Tetragonal CaPbGe2O6 from first principles

This crystal was derived from SrPbGe2O6 (P4/mmm; itself a randomly generated crystal) by replacing Sr by Ca.

Method
We optimised the atoms and lattice with plane-wave PBEsol in Quantum ESPRESSO, keeping the symmetry. For comparison we relaxed it with the machine-learned potential MACE-MPA-0.

Computing times, on virtual CPUs of a shared server
Method | k-points | One run
PBEsol (Quantum ESPRESSO) | 6×6×9 | 2.6 min on 2 CPUs
MACE-MPA-0 | n/a | under 1 s on 1 CPU
One run is the wall time to compute the 10-atom cell from scratch, at fixed geometry with those k-points, plus any analysis of its bands, orbitals and charges, which differs between methods.

A machine-learned potential finds that this structure, once disturbed, distorts and gains at least 15 meV per atom. Spin-orbit coupling is left out of the properties listed below, though the crystal holds Pb.

Structure
{"space_group": "P4/mmm (No. 123)", "abc_angstrom": [5.367, 5.367, 3.785], "angles": [90, 90, 90], "sites": [["O", "2e", 0, 0.5, 0.5], ["O", "4j", 0.2424, 0.2424, 0], ["Ge", "2f", 0, 0.5, 0], ["Ca", "1b", 0, 0, 0.5], ["Pb", "1d", 0.5, 0.5, 0.5]]}

Properties
Property | Method and value
Band gap (eV) | PBEsol gives 0.15
Formation energy (eV/atom) | PBEsol gives −1.867, MACE-MPA-0 gives −1.883
Volume per atom (Å³) | PBEsol gives 10.90, MACE-MPA-0 gives 11.42

Stability
At 0 K, MACE-MPA-0 finds it unstable, with imaginary vibration at the zone centre (down to 105i cm⁻¹).